Relaxed structures from a DFT study of an O vacancy in a stack of monoclinic HfO2(010) between Pt(111) electrodes

They can include metastable forms and reference structures, such as a clean host or a free molecule. Learned potentials proposed many of the starting structures, and made any amorphous part.

A periodic cell (Hf56O112Pt80, net moment 28.5 μB), relaxed in HSE06:
248
Lattice="10.9768 0 0 3.1423 9.7328 0 -0.1696 0.1661 30.4492" pbc="T T T"
Pt 2.181 2.278 0.024
Pt 6.306 4.571 0.008
Pt 11.89 4.736 0.001
Pt 9.112 4.761 0.047
Pt 10.604 7.201 0.05
Pt 6.686 9.599 0.033
Pt 7.585 2.142 0.101
Pt 10.309 2.278 0.054
Pt 5.169 7.097 0.103
Pt 12.026 9.529 0.054
Pt 3.818 9.615 0.112
Pt 9.373 9.563 0.054
Pt 2.39 7.155 0.181
Pt 3.503 1.408 2.307
Pt 0.755 1.451 2.334
Pt 4.983 3.814 2.294
Pt 7.739 3.819 2.328
Pt 10.477 3.845 2.336
Pt 2.228 3.874 2.274
Pt 3.748 6.265 2.311
Pt 6.493 6.258 2.29
Pt 5.178 8.753 2.318
Pt 6.205 1.367 2.397
Pt 8.971 1.389 2.438
Pt 9.218 6.274 2.356
Pt 11.953 6.304 2.396
Pt 7.941 8.696 2.388
Pt 13.41 8.717 2.441
Pt 10.672 8.721 2.463
Pt 2.094 0.569 4.618
Pt 3.572 3.003 4.559
Pt 6.326 2.986 4.585
Pt 9.091 3.023 4.625
Pt 11.817 3.011 4.628
Pt 2.356 5.432 4.599
Pt 5.056 5.437 4.554
Pt 7.805 5.454 4.559
Pt 10.589 5.458 4.622
Pt 6.516 7.881 4.583
Pt 4.822 0.583 4.663
Pt 10.336 0.573 4.67
Pt 3.781 7.863 4.663
Pt 9.281 7.885 4.676
Pt 12.034 7.871 4.722
Pt 7.577 0.542 4.758
Pt 3.676 4.623 6.827
Pt 6.467 4.629 6.769
Pt 9.212 4.644 6.83
Pt 5.158 7.056 6.835
Pt 2.198 2.16 6.877
Pt 4.924 2.156 6.885
Pt 7.688 2.184 6.865
Pt 10.421 2.194 6.928
Pt 11.897 4.628 6.905
Pt 7.919 7.046 6.861
Pt 6.581 9.436 6.921
Pt 3.829 9.46 6.914
Pt 2.423 7.039 7.008
Pt 10.642 7.086 6.965
Pt 12.079 9.464 7.047
Pt 9.312 9.496 7.075
Pt 5.103 3.825 9.021
Pt 0.782 1.243 9.13
Pt 2.367 3.816 9.076
Pt 7.858 3.819 9.075
Pt 6.517 6.177 9.094
Pt 3.607 1.254 9.179
Pt 9.321 6.169 9.243
Pt 3.813 6.282 9.247
Pt 9.091 1.372 9.322
Pt 6.403 1.46 9.276
Pt 12.027 6.228 9.26
Pt 7.914 8.495 9.289
Pt 5.195 8.595 9.342
Pt 10.553 3.774 9.416
Pt 10.676 8.663 9.357
Pt 13.425 8.635 9.458
O 0.895 1.194 11.112
O 2.415 3.738 11.062
O 3.648 0.999 11.168
O 4.305 6.166 11.208
O 6.649 1.926 11.266
O 7.747 8.057 11.393
O 10.281 8.826 11.369
O 8.086 5.228 11.575
Hf 11.627 3.018 11.793
Hf 8.171 3.209 11.835
Hf 6.3 6.375 11.854
Hf 5.426 0.388 12.024
Hf 12.305 8.778 11.982
Hf 9.431 6.941 12.22
Hf 5.265 9.716 12.203
Hf 3.502 4.733 12.41
O 9.878 2.477 12.716
O 11.628 7.095 12.694
O 5.543 4.76 12.861
O 5.412 7.817 13.24
O 3.083 9.065 13.155
O 3.755 0.164 13.388
O 1.441 4.15 13.36
O 8.56 0.297 13.453
O 1.366 1.488 13.479
O 10.011 5.461 13.526
O 7.694 6.604 13.535
O 6.009 1.53 13.626
O 3.823 3.119 13.596
O 9.233 8.611 13.605
O 2.999 6.111 13.744
O 7.724 3.586 13.771
Hf 10.349 1.058 14.326
Hf 11.912 5.878 14.398
Hf 5.711 3.389 14.457
Hf 7.288 8.342 14.572
Hf 3.83 7.611 14.798
Hf 7.012 0.308 14.935
Hf 2.295 2.741 14.905
Hf 8.508 5.133 14.927
O 12.773 7.485 15.422
O 11.181 2.569 15.484
O 6.482 4.973 15.579
O 8.208 9.716 15.781
O 8.885 0.865 15.914
O 5.703 8.113 15.903
O 3.392 9.4 15.88
O 4.189 3.243 16.035
O 1.823 4.492 15.978
O 10.463 5.687 15.974
O 6.536 2.058 16.085
O 8.087 6.893 16.091
O 2.61 1.284 16.3
O 4.128 6.238 16.35
O 10.489 8.571 16.343
O 8.863 3.778 16.418
Hf 10.887 3.89 17.025
Hf 12.464 8.765 16.984
Hf 4.628 1.458 17.086
Hf 6.161 6.321 17.057
Hf 8.071 2.247 17.514
Hf 3.361 4.676 17.466
Hf 9.655 7.093 17.497
Hf 4.918 9.535 17.452
O 11.693 7.229 18.127
O 10.092 2.37 18.154
O 5.364 4.82 18.18
O 6.901 9.689 18.199
O 1.458 4.09 18.5
O 3.032 8.964 18.461
O 8.506 0.435 18.584
O 6.15 1.657 18.588
O 3.803 2.879 18.625
O 10.086 5.313 18.619
O 7.712 6.523 18.571
O 5.362 7.747 18.582
O 1.449 1.159 18.937
O 7.721 3.589 18.999
O 3.028 6.012 18.981
O 9.313 8.451 18.985
Hf 10.415 1.001 19.619
Hf 11.986 5.881 19.626
Hf 7.282 8.318 19.641
Hf 5.705 3.461 19.659
Hf 6.968 0.255 20.081
Hf 2.269 2.664 20.063
Hf 8.541 5.126 20.095
Hf 3.833 7.546 20.056
O 11.237 2.515 20.741
O 12.784 7.425 20.734
O 6.525 4.97 20.781
O 8.103 9.834 20.769
O 8.875 0.811 21.1
O 4.179 3.254 21.128
O 10.451 5.71 21.129
O 5.751 8.115 21.106
O 1.811 4.459 21.173
O 8.096 6.902 21.242
O 3.404 9.34 21.171
O 6.512 2.026 21.267
O 8.897 3.726 21.535
O 4.175 6.194 21.545
O 2.637 1.303 21.553
O 10.431 8.645 21.605
Hf 10.881 3.883 22.207
Hf 6.185 6.346 22.24
Hf 12.464 8.774 22.228
Hf 4.637 1.461 22.261
Hf 3.344 4.651 22.63
Hf 8.071 2.209 22.696
Hf 9.654 7.123 22.691
Hf 4.945 9.519 22.652
O 10.09 2.363 23.346
O 5.331 4.842 23.367
O 11.67 7.249 23.375
O 7.003 9.651 23.378
O 3.797 2.878 23.73
O 1.439 4.071 23.711
O 10.075 5.303 23.73
O 5.382 7.732 23.736
O 3.034 8.917 23.678
O 8.501 0.429 23.778
O 7.742 6.593 23.762
O 6.169 1.623 23.87
O 7.674 3.66 24.026
O 2.98 6.009 24.112
O 1.505 1.118 24.15
O 9.406 8.395 24.344
Hf 10.435 0.976 24.794
Hf 5.677 3.46 24.792
Hf 11.967 5.837 24.79
Hf 7.354 8.367 24.872
Hf 8.513 5.143 25.179
Hf 3.888 7.468 25.194
Hf 2.31 2.668 25.287
Hf 7.049 0.224 25.46
O 6.559 4.944 25.887
O 11.288 2.413 25.972
O 8.181 9.81 26.085
O 8.94 0.68 26.216
O 4.219 3.093 26.217
O 10.365 5.655 26.21
O 12.875 7.157 26.168
O 5.766 8.091 26.202
O 3.425 9.195 26.252
O 8.91 3.545 26.361
O 1.755 4.402 26.386
O 8.091 6.86 26.63
O 4.252 6.024 26.659
O 2.616 1.325 26.792
O 6.574 1.982 26.78
O 10.609 8.5 27.082
Hf 10.705 3.778 27.336
Hf 6.2 6.274 27.434
Hf 4.578 1.509 27.482
Hf 12.676 8.941 27.499
Hf 5.009 9.406 27.744
Hf 2.624 5.623 27.819
Hf 9.797 6.814 27.926
Hf 7.786 3.142 28.033
O 6.335 4.544 28.44
O 8.97 4.934 28.423
O 11.523 5.389 28.421
O 9.725 2.46 28.517
O 6.888 9.648 28.501
O 2.219 7.367 28.637
O 5.089 7.522 28.579
O 3.255 9.836 28.589
Pt 4.733 2.366 30.214
Pt 3.436 4.786 30.252
Pt 7.763 7.317 30.395
